Relaxed structures: amorphous SiO2/HfO2 with an oxide layer of 75% Sc and 25% Hg

Each slab has the added oxide between SiO2 below and HfO2 above. Learned potentials melted, quenched and relaxed it. DFT then relaxed only its middle, for up to 12 steps.

A slab (Hf24Hg2O107Sc6Si24), relaxed in r2SCAN:
163
Lattice="10.5 0 0 0 10.5 0 0 0 29" pbc="T T F"
O 4.682 3.587 5.379
O 3.889 1.062 5.464
O 7.399 4.626 5.491
O 5.248 6.187 5.457
O 4.439 8.883 5.553
O 2.062 2.992 5.816
O 0.279 1.008 5.896
Si 5.783 4.693 5.875
Si 3.622 2.554 6.102
O 9.86 3.636 6.067
O 9.553 6.292 6.225
O 8.658 9.953 6.152
Si 5.192 7.603 6.252
Si 4.602 10.347 6.261
O 6.201 0.14 6.428
Si 0.587 2.57 6.388
Si 8.778 4.847 6.392
O 6.732 8.081 6.529
O 0.325 8.695 6.663
Si 10.162 10.208 6.693
Si 7.301 9.563 6.931
Si 10.303 7.266 7.317
O 5.727 4.439 7.467
O 4.367 7.405 7.622
O 3.867 2.398 7.722
O 4.069 10.345 7.806
O 8.222 4.952 7.938
O 1.017 6.368 7.933
O 0.714 2.523 8.004
O 10.142 0.188 8.247
O 7.586 9.566 8.534
Si 6.739 4.906 8.625
O 9.318 7.638 8.561
Si 4.22 1.172 8.748
Si 10.347 1.604 9.015
Si 4.479 6.776 9.095
O 8.894 2.212 9.222
O 5.98 6.183 9.23
O 3.21 5.823 9.388
Si 1.557 5.965 9.406
O 5.624 1.301 9.521
Si 8.436 8.631 9.568
O 3.052 1.128 9.824
O 6.723 3.924 9.922
O 1.011 4.545 9.936
Sc 7.331 2 10.238
O 4.557 7.963 10.176
O 0.596 1.32 10.44
O 1.066 7.077 10.492
O 7.255 8.004 10.537
O 9.369 9.445 10.647
Si 2.101 1.419 11.065
Si 5.779 7.974 11.262
Hg 5.22 4.637 11.423
Si 1.06 4.102 11.518
O 2.204 2.952 11.641
O 7.85 0.766 11.764
O 10.089 3.794 12.04
Si 1.042 6.858 12.117
Si 8.947 10.124 12.101
O 5.579 6.628 12.204
O 2.663 0.537 12.289
Hg 5.486 0.704 12.32
O 1.688 5.375 12.348
O 5.357 9.156 12.266
O 9.973 6.691 12.702
O 4.813 2.674 12.828
O 1.777 8.023 12.85
O 7.182 3.767 12.907
O 8.32 8.861 12.926
O 10.109 0.182 13.098
Sc 8.928 4.658 13.333
Sc 3.092 9.298 13.446
Si 8.927 7.562 13.664
Si 5.936 3.369 13.838
O 7.779 6.442 13.886
Sc 2.946 1.72 14.235
O 1.038 2.196 14.232
Sc 5.709 6.628 14.342
Si 0.438 0.719 14.422
O 5.079 4.68 14.429
O 4.373 0.219 14.491
O 4.328 8.081 14.551
O 1.817 10.379 14.677
O 9.609 8.004 15.047
O 6.221 2.517 15.156
O 9.338 4.221 15.211
O 7.138 9.884 15.397
Hf 5.266 9.46 15.738
O 9.993 0.628 15.784
O 3.498 2.471 16.131
O 6.1 7.506 16.207
Hf 8.838 9.472 16.173
O 6.957 4.794 16.341
Hf 5.142 3.672 16.468
Si 8.48 4.285 16.524
O 0.728 8.715 17.507
O 4.62 10.216 17.526
O 8.584 3.026 17.574
O 4.94 5.353 17.684
O 8.799 5.503 17.676
O 8.456 8.029 17.689
O 1.172 5.658 17.806
Hf 6.691 6.492 17.79
O 8.567 0.111 17.876
O 1.494 0.817 17.934
Hf 3.454 1.504 18.001
Hf 10.092 1.446 18.052
Hf 10.324 7.081 18.126
O 5.241 2.673 18.176
O 2.89 3.168 18.952
O 6.369 8.04 19.129
O 10.418 3.069 19.269
O 3.072 8.429 19.328
Hf 1.402 9.516 19.251
Sc 4.699 4.312 19.421
Hf 8.723 4.252 19.421
Hf 1.536 4.543 19.352
Hf 4.803 9.356 19.433
Hf 8.241 9.363 19.419
O 6.837 5.18 19.604
O 10.2 8.265 19.749
O 3.351 0.443 19.811
O 10.121 0.359 19.794
O 6.664 0.047 19.905
O 3.18 5.534 19.947
O 10.105 5.601 19.88
O 1.433 4.357 21.506
O 4.931 4.356 21.506
O 8.427 4.358 21.509
O 1.442 9.607 21.503
O 4.943 9.606 21.507
O 8.438 9.609 21.503
O 1.435 1.636 21.696
O 4.936 1.635 21.703
O 8.435 1.639 21.7
O 1.436 6.885 21.701
O 4.938 6.886 21.703
O 8.437 6.886 21.701
Hf 3.185 0.522 21.986
Hf 6.686 0.522 21.989
Hf 10.185 0.523 21.982
Hf 3.186 5.772 21.987
Hf 6.685 5.771 21.991
Hf 10.185 5.772 21.989
Hf 1.432 3.108 23.09
Hf 4.932 3.11 23.092
Hf 8.432 3.108 23.093
Hf 1.439 8.36 23.088
Hf 4.94 8.359 23.093
Hf 8.439 8.359 23.09
O 3.18 1.964 23.512
O 6.684 1.962 23.517
O 10.185 1.961 23.513
O 3.181 4.407 23.464
O 6.676 4.404 23.467
O 10.178 4.404 23.463
O 3.188 7.216 23.512
O 6.69 7.212 23.518
O 10.189 7.213 23.517
O 3.19 9.658 23.464
O 6.691 9.655 23.466
O 10.188 9.655 23.456

A slab (Hf24Hg2O107Sc6Si24), relaxed in r2SCAN:
163
Lattice="10.5 0 0 0 10.5 0 0 0 29" pbc="T T F"
O 6.951 3.549 5.429
O 6.337 0.711 5.499
O 4.456 2.57 5.8
O 8.089 6.135 5.755
O 9.718 8.455 5.812
Si 6.037 2.273 5.941
O 7.079 8.586 5.981
O 1.895 8.942 5.964
O 0.237 0.528 6.106
Si 8.378 7.651 6.347
O 2.039 2.406 6.437
Si 7.242 4.876 6.402
Si 0.393 9.435 6.405
Si 6.135 9.835 6.421
O 3.613 6.975 6.491
O 4.548 9.423 6.471
O 5.799 5.492 6.795
Si 3.227 8.515 6.819
O 9.952 2.892 6.927
Si 0.662 1.818 7.012
Si 3.451 2.865 7.056
O 3.433 4.455 7.338
Si 4.321 5.8 7.361
O 6.229 2.314 7.539
O 8.01 4.345 7.746
O 8.595 7.397 7.935
O 6.647 10.227 7.918
O 0.296 9.447 8.018
Si 8.977 3.139 8.21
O 2.76 8.645 8.393
Si 6.831 1.205 8.539
O 3.767 2.085 8.473
O 0.946 1.65 8.623
O 8.358 1.677 8.641
O 4.397 6.359 8.858
Si 1.286 8.733 9.08
O 0.512 7.299 9.257
Si 9.355 7.424 9.397
O 9.837 3.534 9.519
O 5.99 1.414 9.872
Si 4.28 1.508 9.893
Si 0.495 2.475 9.924
O 3.962 10.408 10.019
O 8.857 8.815 10.101
O 6.238 8.961 10.309
O 1.828 3.25 10.352
Si 4.298 6.327 10.484
O 9.095 6.272 10.502
O 1.258 9.535 10.498
Si 4.774 9.309 10.921
O 10.45 1.399 11.017
O 5.674 5.708 11.027
O 3.985 7.882 11.023
O 3.035 5.485 11.092
Si 7.643 9.173 11.13
O 4.303 2.257 11.293
Si 0.736 0.084 11.629
O 7.717 0.232 11.619
Si 2.013 4.327 11.551
O 0.55 4.944 11.783
Sc 6.076 1.496 11.987
Si 9.804 5.955 11.956
O 2.069 0.72 12.326
O 7.634 8.235 12.446
O 5.106 10.035 12.364
O 10.214 9.989 12.738
O 10.466 7.256 12.765
O 7.472 2.493 12.877
O 2.409 3.471 12.865
O 8.651 5.351 12.884
Hg 6.012 6.264 12.928
Sc 8.845 1.007 13.284
Si 2.061 1.968 13.412
Hg 1.826 8.185 13.509
O 0.49 1.995 13.915
Sc 9.016 8.372 13.933
Sc 8.202 3.908 14.181
Sc 5.686 9.23 14.177
O 7.698 10.065 14.414
O 3.12 1.64 14.584
O 3.404 9.127 14.568
O 5.83 7.338 14.672
O 8.623 1.926 15.139
O 6.764 4.721 15.149
O 10.025 4.278 15.232
O 0.23 8.374 15.217
O 8.431 7.181 15.397
O 5.45 0.057 15.714
Hf 3.359 0.12 15.854
Hf 0.106 2.505 15.899
O 1.265 0.312 16.029
Sc 10.079 6.111 16.075
Hf 7.527 0.482 16.345
Hf 6.793 6.33 16.284
Si 0.294 9.533 16.373
O 9.339 10.15 16.622
O 1.626 3.05 17.089
O 8.576 5.468 17.357
O 5.278 7.331 17.364
O 9.395 2.36 17.53
O 6.668 1.986 17.595
O 0.693 5.776 17.578
O 0.916 8.775 17.63
O 7.077 9.422 17.691
O 6.15 5.066 17.808
O 3.555 9.946 17.863
Hf 7.752 3.764 18.139
Si 2.444 3.505 18.43
O 3.34 4.854 18.531
O 3.552 2.3 18.621
Hf 5.197 8.95 18.585
Hf 4.842 6.004 19.029
O 9.107 7.515 19.051
Hf 5.364 1.96 19.218
Hf 10.142 5.846 19.186
Hf 2.017 8.951 19.192
Hf 10.252 1.86 19.327
O 3.716 7.743 19.339
Hf 8.144 9.106 19.422
O 8.937 0.414 19.504
O 9.148 3.911 19.517
O 1.285 3.537 19.613
O 6.053 0.131 19.706
O 1.208 0.35 19.689
O 6.351 3.596 19.738
O 6.404 7.599 19.737
O 1.117 7.269 19.821
O 5.032 2.067 21.373
O 10.283 2.067 21.366
O 5.032 5.567 21.373
O 10.283 5.568 21.367
O 5.034 9.066 21.373
O 10.284 9.066 21.368
O 2.311 2.062 21.568
O 7.559 2.062 21.569
O 2.311 5.562 21.567
O 7.559 5.563 21.568
O 2.312 9.062 21.565
O 7.561 9.061 21.569
Hf 1.199 0.312 21.852
Hf 6.448 0.311 21.857
Hf 1.198 3.812 21.851
Hf 6.447 3.812 21.857
Hf 1.198 7.312 21.851
Hf 6.447 7.312 21.857
Hf 3.783 2.061 22.958
Hf 9.036 2.061 22.952
Hf 3.783 5.561 22.957
Hf 9.035 5.562 22.953
Hf 3.783 9.06 22.956
Hf 9.036 9.06 22.955
O 5.079 0.314 23.329
O 10.33 0.316 23.325
O 5.079 3.814 23.331
O 10.33 3.813 23.323
O 5.079 7.315 23.331
O 10.331 7.315 23.325
O 2.638 0.311 23.38
O 7.89 0.311 23.38
O 2.638 3.813 23.379
O 7.89 3.812 23.379
O 2.637 7.312 23.378
O 7.89 7.311 23.381

A slab (Hf24Hg2O107Sc6Si24), relaxed in r2SCAN:
163
Lattice="10.5 0 0 0 10.5 0 0 0 29" pbc="T T F"
O 7.549 8.555 5.298
O 10.416 8.448 5.434
O 9.002 6.321 5.479
O 5.518 10.246 5.642
O 6.22 2.295 5.829
Si 8.935 7.883 5.839
O 3.552 1.296 5.939
O 8.865 1.651 6.022
O 2.024 6.709 6.091
O 2.268 9.375 6.051
O 0.997 1.225 6.167
O 0.493 4.634 6.237
Si 5.123 1.172 6.319
O 8.237 4.099 6.289
Si 1.264 8.144 6.338
Si 6.49 9.203 6.376
Si 7.66 2.62 6.541
Si 9.44 5.14 6.507
Si 2.34 0.419 6.573
Si 10.136 1.412 6.992
Si 1.809 5.321 6.958
O 5.609 8.139 7.232
O 3.163 4.462 7.26
O 8.773 8.165 7.447
O 7.305 10.165 7.425
O 9.89 0.076 7.871
O 0.75 8.021 7.887
O 5.156 1.197 7.957
O 10.246 2.674 8.021
O 9.471 5.821 7.985
O 7.465 2.416 8.145
Si 8.641 9.618 8.149
O 2.434 0.303 8.183
O 1.423 5.681 8.511
O 5.323 3.706 8.657
Si 4.047 4.688 8.652
O 4.529 6.225 8.663
Si 0.167 6.698 8.683
Si 5.025 7.752 8.708
Si 6.013 2.256 8.854
O 3.753 8.69 9.124
Si 2.956 10.051 9.499
Si 10.223 2.905 9.643
O 6.238 7.774 9.778
O 8.776 9.374 9.752
O 3.282 4.312 10.035
O 1.27 2.604 10.054
O 10.233 7.181 10.136
O 9.887 4.378 10.307
O 4.034 0.358 10.374
O 6.124 1.83 10.395
O 9.193 1.906 10.414
O 1.607 9.899 10.391
Si 9.445 8.384 10.84
Si 2.272 3.484 10.983
Si 5.42 0.599 11.168
O 6.418 9.856 11.22
Si 6.544 8.254 11.29
O 8.127 7.892 11.698
O 3.05 2.414 11.901
O 1.398 4.476 11.927
Si 10.259 4.606 11.928
Si 1.026 10.215 11.878
O 10.436 8.955 12.013
Si 9.223 1.81 12.064
O 0.117 0.965 12.284
O 5.649 7.614 12.424
O 4.95 0.838 12.708
O 9.569 3.302 12.659
O 9.81 5.932 12.693
O 7.926 1.21 12.756
O 2.37 10.4 12.795
Si 3.349 1.234 12.962
Sc 9.009 7.404 13.77
Sc 7.059 0.423 14.393
O 3.301 1.781 14.424
Sc 5.681 7.506 14.356
O 8.071 9.097 14.479
O 7.441 6.466 14.854
Hg 1.889 7.721 14.935
O 3.811 7.042 14.986
O 10.473 8.296 14.975
O 5.628 9.274 15.214
O 8.872 0.864 15.401
O 4.619 4.368 15.717
O 6.131 1.623 15.82
Hg 9.228 2.837 15.821
Hf 4.24 2.456 16.015
O 1.866 5.361 16.079
Hf 9.159 9.473 16.197
O 9.572 4.856 16.41
Hf 3.668 5.811 16.658
Hf 7.864 5.901 16.752
O 2.528 1.938 16.967
Sc 5.671 9.035 17.116
O 8.822 7.544 17.175
O 5.971 6.875 17.365
O 7.521 10.02 17.474
Hf 0.855 4.826 17.683
O 10.228 10.311 17.745
O 4.903 0.214 17.752
O 7.812 3.226 17.819
O 3.471 7.547 17.765
O 5.059 2.973 17.885
Hf 6.612 1.623 17.955
O 0.182 2.934 17.984
O 0.667 6.79 18.199
Hf 1.292 1.202 18.311
O 2.811 4.705 18.426
O 2.284 9.872 18.826
O 7.815 5.773 18.888
Sc 2.07 7.916 19.015
Sc 9.159 3.032 19.401
Hf 6.193 6.881 19.413
Hf 9.454 6.901 19.379
Hf 8.967 10.114 19.438
Hf 4.032 0.061 19.523
O 7.923 1.284 19.482
Hf 4.011 3.424 19.464
O 2.772 1.782 19.614
O 7.874 8.3 19.659
O 10.285 4.985 19.773
O 5.132 8.662 19.801
O 10.43 1.358 19.947
O 5.258 5.135 19.936
O 5.319 1.632 19.958
O 0.029 8.595 19.956
O 3.967 3.324 21.579
O 9.219 3.327 21.569
O 3.968 6.821 21.578
O 9.219 6.82 21.569
O 3.972 10.321 21.577
O 9.223 10.319 21.569
O 1.247 3.315 21.771
O 6.494 3.32 21.774
O 1.247 6.815 21.773
O 6.496 6.818 21.774
O 1.249 10.316 21.768
O 6.497 10.318 21.77
Hf 0.137 1.565 22.053
Hf 5.384 1.568 22.062
Hf 0.133 5.066 22.056
Hf 5.382 5.07 22.064
Hf 0.136 8.565 22.053
Hf 5.385 8.569 22.062
Hf 2.717 3.315 23.163
Hf 7.971 3.319 23.156
Hf 2.719 6.815 23.163
Hf 7.973 6.817 23.157
Hf 2.719 10.315 23.16
Hf 7.973 10.317 23.154
O 4.015 1.568 23.534
O 9.267 1.571 23.523
O 4.012 5.07 23.537
O 9.265 5.071 23.53
O 4.014 8.568 23.534
O 9.267 8.567 23.525
O 1.572 1.563 23.584
O 6.827 1.568 23.584
O 1.571 5.063 23.586
O 6.825 5.068 23.587
O 1.572 8.567 23.584
O 6.826 8.57 23.585

A slab (Hf24Hg2O107Sc6Si24), relaxed in r2SCAN:
163
Lattice="10.5 0 0 0 10.5 0 0 0 29" pbc="T T F"
O 5.884 4.93 5.391
O 6.747 2.186 5.477
O 7.482 9.965 5.544
O 4.007 6.961 5.676
O 6.456 7.503 5.689
O 4.28 2.982 5.84
O 2.08 8.963 5.884
O 2.395 1.121 5.959
Si 5.82 3.424 6.047
O 1.711 3.65 6.043
O 1.597 6.34 6.013
Si 5.43 6.338 6.119
Si 7.099 0.85 6.344
Si 2.645 7.499 6.365
O 8.898 7.745 6.402
Si 7.484 8.54 6.355
Si 2.865 2.581 6.48
O 9.919 5.189 6.463
Si 1.023 4.974 6.654
Si 1.762 10.338 6.714
O 0.201 0.15 7.044
O 5.765 0.5 7.244
Si 9.241 6.435 7.292
O 8.332 1.097 7.364
O 6.34 3.605 7.588
O 5.428 6.012 7.734
O 7.07 8.876 7.903
O 7.943 5.783 7.983
O 2.886 7.628 7.97
O 3.097 2.569 8.08
Si 9.657 0.679 8.174
O 2.472 10.2 8.158
O 1.308 4.886 8.257
Si 6.574 5.019 8.371
O 10.321 6.966 8.413
Si 6.027 9.979 8.494
Si 3.154 8.936 8.892
O 10.076 2.051 8.968
O 4.735 9.194 9.022
Si 0.541 5.823 9.322
O 9.49 9.971 9.261
Si 3.102 2.811 9.678
O 6.432 5 9.943
O 6.678 10.488 9.884
O 9.859 5.012 10.047
O 3.935 1.547 10.322
O 1.62 2.858 10.328
O 3.757 4.154 10.366
O 1.568 6.387 10.406
O 2.669 8.734 10.426
Si 0.212 2.113 10.457
Si 9.962 9.867 10.808
O 0.458 0.623 11.041
Si 1.643 7.77 11.223
O 0.196 8.48 11.185
Si 6.669 5.821 11.333
O 6.785 7.421 11.283
O 9.66 2.856 11.439
Si 9.463 4.472 11.507
Sc 6.812 9.434 11.523
Si 4.149 1.427 11.919
O 7.955 4.959 11.902
O 8.763 9.969 11.892
Si 4.094 4.382 11.957
O 5.34 5.393 12.206
O 5.202 0.302 12.455
O 4.576 2.903 12.499
O 2.686 1.119 12.565
O 10.398 5.013 12.674
O 2.074 7.46 12.748
O 2.841 4.927 12.846
Si 2.318 6.19 13.76
O 7.125 9.565 13.806
Si 2.153 0.661 14.001
O 8.148 6.707 13.977
Sc 9.207 10.098 14.016
O 0.697 0.02 14.097
Hf 9.382 5.302 14.319
O 3.359 10.131 14.501
Hf 5.467 10.389 14.545
O 8.385 3.593 14.557
Hg 6.387 3.882 14.669
O 1.016 6.007 14.779
O 3.494 6.585 14.797
O 2.192 1.854 15.12
Hf 7.187 7.737 15.373
O 9.146 8.716 15.432
O 4.465 3.89 15.481
O 9.045 0.839 15.556
O 5.465 8.792 15.629
O 5.596 1.428 15.774
O 6.139 6.114 15.779
Hg 3.026 8.88 16.108
Sc 0.314 1.628 16.288
O 9.565 5.515 16.378
Hf 4.326 5.694 16.398
Hf 3.689 2.309 16.596
Sc 7.736 1.876 16.727
Hf 0.901 6.169 16.967
O 2.514 4.783 17.06
O 2.905 7.253 17.345
Hf 9.297 9.274 17.304
O 9.487 2.676 17.352
O 7.082 3.762 17.448
O 7.768 7.737 17.361
O 1.791 2.335 17.539
O 0.422 0.076 17.622
O 7.653 0.083 17.614
O 3.608 0.469 17.594
O 0.146 7.833 17.676
Sc 8.979 4.476 17.968
O 4.306 3.347 18.287
O 5.228 6.107 18.449
O 0.387 4.932 18.541
Hf 2.058 0.405 18.82
Hf 2.136 3.889 18.924
Hf 6.089 3.814 19.135
Hf 6.884 7.308 19.085
O 5.327 8.655 19.125
Hf 3.696 7.423 19.212
Sc 6.481 10.468 19.219
O 6.879 2.024 19.436
O 7.674 5.404 19.532
O 2.634 9.102 19.604
O 2.893 5.61 19.706
O 7.886 9.022 19.674
O 2.533 2.062 19.787
O 1.27 0.307 21.299
O 6.521 0.304 21.301
O 1.266 3.794 21.309
O 6.517 3.793 21.303
O 1.268 7.293 21.298
O 6.519 7.294 21.296
O 3.794 0.297 21.489
O 9.044 0.3 21.497
O 3.791 3.793 21.503
O 9.042 3.797 21.506
O 3.79 7.291 21.487
O 9.041 7.298 21.494
Hf 2.674 2.044 21.789
Hf 7.926 2.048 21.791
Hf 2.674 5.541 21.788
Hf 7.926 5.546 21.785
Hf 2.679 9.044 21.776
Hf 7.929 9.048 21.784
Hf 0.014 0.298 22.883
Hf 5.26 0.294 22.88
Hf 0.01 3.796 22.892
Hf 5.262 3.792 22.886
Hf 0.01 7.297 22.881
Hf 5.259 7.291 22.875
O 1.302 9.048 23.243
O 6.55 9.045 23.247
O 1.302 2.044 23.262
O 4.111 2.04 23.315
O 6.55 2.046 23.26
O 9.362 2.046 23.319
O 1.301 5.549 23.259
O 4.112 5.547 23.311
O 6.55 5.545 23.252
O 9.361 5.552 23.314
O 4.111 9.042 23.301
O 9.363 9.047 23.312

A slab (Hf24Hg2O107Sc6Si24), relaxed in r2SCAN:
163
Lattice="10.5 0 0 0 10.5 0 0 0 29" pbc="T T F"
O 0.84 8.941 5.338
O 9.098 7.178 5.581
O 3.725 9.862 5.601
O 5.346 7.885 5.657
O 8.989 4.465 5.843
O 6.382 10.398 5.792
O 1.665 0.791 5.905
O 8.192 1.866 5.998
O 4.191 5.452 6.034
Si 2.143 9.735 6.043
O 2.261 3.598 6.069
O 6.791 5.821 6.058
Si 9.937 8.491 6.117
Si 5.168 9.394 6.225
O 8.937 9.77 6.207
Si 8.383 5.905 6.327
Si 7.77 0.373 6.506
Si 5.375 6.476 6.456
Si 1.586 2.216 6.667
Si 9.028 3.075 6.695
O 0.037 2.566 6.873
Si 2.922 4.879 6.861
O 1.899 6.135 7.1
O 2.336 8.826 7.404
O 10.449 7.977 7.572
Si 1.474 7.513 7.88
O 5.347 9.317 7.854
O 8.534 5.994 7.952
O 7.542 0.557 8.101
O 2.355 1.893 8.054
O 5.153 6.781 8.053
O 8.458 3.424 8.193
O 3.437 4.273 8.292
Si 5.214 8.133 8.968
Si 2.932 2.97 9.107
Si 8.52 4.809 9.063
O 1.672 7.184 9.419
O 10.043 4.915 9.604
Si 7.548 0.489 9.75
O 4.16 2.362 9.931
O 6.484 7.701 9.881
O 4.005 8.382 9.955
O 1.773 3.49 10.122
O 7.455 5.172 10.222
O 6.011 0.502 10.263
O 8.36 1.765 10.389
O 8.306 9.69 10.441
Si 0.583 4.392 10.708
Si 6.819 6.502 10.916
Si 1.191 7.276 10.948
O 10.207 7.903 10.915
Si 4.692 1.218 10.958
O 3.463 0.141 11.087
Si 3.588 9.044 11.386
O 1.139 5.722 11.487
Si 8.91 8.618 11.509
O 10.169 3.419 11.62
Si 9.011 2.286 11.777
O 2.197 8.256 11.752
O 7.838 7.396 11.893
O 5.691 6.114 11.993
O 5.097 1.858 12.365
O 4.709 8.876 12.501
O 9.779 1.118 12.572
O 7.86 2.947 12.738
O 9.24 9.179 12.983
Hg 4.52 4.984 13.413
Sc 6.015 7.8 13.379
Si 9.349 0.108 13.76
Sc 6.248 2.007 13.917
Hg 9.088 4.152 13.944
O 7.747 0.475 14.136
O 5.22 6.847 14.807
O 3.283 4.266 14.851
O 5.973 3.579 15.024
O 10.368 5.193 15.01
O 6.998 8.663 14.978
O 10.154 0.166 15.103
O 1.08 7.222 15.312
O 5.576 0.444 15.38
Si 7.022 10.208 15.468
O 7.887 5.856 15.694
Sc 1.782 5.217 15.769
O 8.696 2.747 15.935
O 2.906 9.155 15.929
Hf 9.738 6.769 16.302
Hf 6.341 7.162 16.426
Si 1.969 7.989 16.477
Hf 7.339 3.998 16.561
Sc 4.221 3.51 16.659
Sc 9.502 1.146 16.782
O 7.821 10.436 16.814
Sc 4.121 10.34 16.876
O 3.316 1.692 17.006
O 2.651 6.635 17.14
O 5.65 5.416 17.188
O 2.362 4.132 17.305
O 8.204 7.767 17.322
O 0.592 8.412 17.341
O 6.036 2.637 17.406
O 5.478 8.662 17.632
O 10.432 5.617 17.687
O 0.596 1.703 18.045
O 7.831 4.943 18.391
O 8.359 1.734 18.567
O 2.913 8.995 18.596
Hf 2.573 1.832 18.904
O 4.283 4.026 18.875
O 4.496 0.624 18.977
Hf 2.693 5.342 18.957
Hf 6.382 1.64 19.078
Hf 8.147 8.694 19.145
O 9.684 9.995 19.226
Hf 5.89 5.22 19.25
Hf 0.898 8.756 19.295
O 4.328 6.643 19.441
Hf 9.444 5.376 19.453
Hf 4.599 8.639 19.474
O 9.661 7.434 19.644
Hf 9.964 1.647 19.706
O 6.829 7.123 19.828
O 6.823 10.2 19.824
O 1.549 0.244 19.9
O 1.945 3.498 19.852
O 1.621 6.885 19.872
O 6.585 3.419 19.973
O 9.88 3.575 19.993
O 3.089 1.738 21.483
O 8.337 1.749 21.475
O 3.091 5.244 21.482
O 8.341 5.235 21.475
O 3.087 8.74 21.483
O 8.335 8.737 21.474
O 0.563 1.742 21.669
O 5.811 1.742 21.67
O 0.566 5.243 21.674
O 5.814 5.241 21.668
O 0.561 8.742 21.669
O 5.81 8.742 21.67
Hf 1.683 3.492 21.965
Hf 6.934 3.491 21.96
Hf 1.682 6.993 21.967
Hf 6.929 6.992 21.957
Hf 1.68 10.492 21.965
Hf 6.927 10.492 21.958
Hf 4.348 1.74 23.065
Hf 9.595 1.741 23.059
Hf 4.351 5.24 23.063
Hf 9.595 5.239 23.061
Hf 4.345 8.74 23.066
Hf 9.594 8.74 23.058
O 3.059 3.493 23.435
O 8.307 3.493 23.436
O 3.057 6.993 23.439
O 8.305 6.989 23.427
O 3.054 10.49 23.437
O 8.304 10.493 23.423
O 0.248 3.489 23.489
O 5.501 3.49 23.488
O 0.246 6.993 23.491
O 5.499 6.99 23.486
O 0.244 10.491 23.487
O 5.497 10.491 23.49

A slab (Hf24Hg2O107Sc6Si24), relaxed in r2SCAN:
163
Lattice="10.5 0 0 0 10.5 0 0 0 29" pbc="T T F"
O 9.739 0.756 5.304
O 1.187 9.284 5.434
O 9.006 8.667 5.632
O 8.738 3.546 5.731
O 8.251 6.157 5.715
Si 10.173 9.781 5.89
O 3.973 8.956 6.033
O 6.047 0.08 6.149
O 2.245 6.961 6.09
Si 9.345 2.083 6.214
O 5.645 2.652 6.24
O 3.972 4.904 6.24
O 6.487 8.022 6.302
Si 2.411 8.58 6.305
Si 8.047 7.609 6.429
Si 8.325 4.835 6.652
Si 5.438 9.182 6.708
O 3.032 2.526 6.758
O 0.265 2.458 6.88
Si 4.377 3.445 6.872
Si 6.451 1.424 6.952
Si 2.793 5.747 7.019
O 8.058 1.578 7.075
Si 1.647 2.975 7.513
O 1.712 4.614 7.491
O 6.914 4.845 7.499
O 10.213 9.863 7.511
O 9.506 5.06 7.765
O 2.159 9.079 7.841
O 8.411 7.379 8.038
O 3.34 6.514 8.331
O 4.755 3.789 8.432
O 0.404 7.352 8.434
O 5.422 9.258 8.351
O 5.941 1.275 8.485
Si 0.667 8.96 8.455
Si 9.608 6.411 8.663
O 1.731 2.239 8.942
Si 6.05 4.673 8.88
Si 5.185 0.08 9.318
O 5.669 6.136 9.406
O 3.661 0.554 9.707
Si 4.137 6.564 9.74
Hg 8.958 1.318 10.011
O 6.907 3.888 9.975
O 0.633 9.329 10.01
Si 2.517 1.616 10.212
O 9.52 6.047 10.223
O 4.078 8.019 10.403
O 1.127 4.489 10.724
O 3.57 5.428 10.716
O 6.038 10.447 10.685
O 3.151 2.842 11.025
O 1.34 0.942 11.156
O 9.179 3.641 11.193
Si 10.174 4.945 11.229
Si 2.615 4.338 11.406
Si 7.536 3.692 11.456
Si 0.598 10.014 11.474
O 7.283 2.08 11.713
O 9.498 9.972 11.854
Si 6.304 0.805 12.066
Hg 4.109 8.568 12.297
O 7.163 4.753 12.544
O 4.944 1.295 12.695
O 10.265 5.547 12.711
O 1.419 9.344 12.692
O 7.896 7.798 12.93
O 2.606 4.576 12.959
Si 8.432 9.3 13.04
O 7.163 10.319 12.991
Sc 7.155 6.215 13.972
O 3.697 9.492 14.037
Si 0.03 5.066 14.246
Si 2.065 9.682 14.193
Sc 4.051 1.398 14.42
O 10.49 3.436 14.425
O 9.254 9.539 14.385
O 2.013 0.786 14.548
O 5.133 6.317 14.468
Sc 3.362 5.163 14.683
O 1.25 5.826 14.943
O 9.095 5.391 15.031
O 6.853 3.473 15.13
O 3.797 3.247 15.221
O 1.389 8.79 15.307
O 9.313 1.472 15.75
Hf 8.645 3.364 15.664
O 5.381 1.126 15.829
Sc 0.798 1.969 15.773
O 7.232 6.91 15.939
O 3.267 6.434 16.319
Hf 9.513 9.881 16.28
Sc 5.407 3.166 16.529
Hf 5.26 6.982 16.499
Hf 1.433 7.223 16.678
O 9.909 7.97 16.806
O 0.719 3.334 17.108
O 5.069 8.926 17.085
O 0.571 0.328 17.221
O 5.388 5.082 17.18
Hf 8.767 6.332 17.204
O 8.341 4.264 17.43
O 7.867 9.851 17.376
Hf 6.038 0.233 17.455
O 0.339 5.785 17.735
O 6.718 2.098 18.057
O 2.26 8.259 18.116
O 4.186 0.475 18.276
O 4.149 3.15 18.286
O 7.821 7.046 18.68
O 4.673 7.051 18.719
Hf 3.913 8.925 18.916
Hf 0.64 4.059 18.963
Hf 4.407 5.092 18.972
Hf 0.467 0.65 19.174
O 9.625 2.202 19.151
Hf 7.897 3.323 19.218
O 1.763 2.253 19.287
Sc 7.804 8.851 19.306
Hf 3.608 1.802 19.58
O 6.01 9.799 19.608
O 2.441 4.842 19.681
O 9.495 9.919 19.741
O 6.11 4.499 19.789
O 9.376 4.692 19.777
O 2.414 10.325 19.809
O 0.661 3.342 21.363
O 4.186 3.342 21.365
O 7.674 3.34 21.368
O 0.676 8.592 21.361
O 4.196 8.594 21.358
O 7.685 8.591 21.363
O 0.676 0.62 21.554
O 4.181 0.621 21.552
O 7.679 0.621 21.561
O 0.678 5.867 21.561
O 4.184 5.869 21.562
O 7.679 5.87 21.567
Hf 2.428 4.761 21.845
Hf 2.43 10.011 21.838
Hf 5.932 10.007 21.842
Hf 9.427 10.006 21.844
Hf 5.931 4.756 21.854
Hf 9.425 4.755 21.852
Hf 0.673 2.093 22.946
Hf 4.178 2.092 22.947
Hf 0.682 7.345 22.947
Hf 4.186 7.347 22.946
Hf 7.676 2.093 22.953
Hf 7.684 7.347 22.953
O 2.42 3.392 23.313
O 5.925 3.389 23.331
O 9.419 3.39 23.329
O 2.437 8.645 23.31
O 5.936 8.643 23.321
O 9.432 8.642 23.324
O 5.923 0.946 23.369
O 9.428 0.947 23.371
O 2.426 0.952 23.364
O 2.432 6.205 23.37
O 5.931 6.201 23.378
O 9.435 6.199 23.375
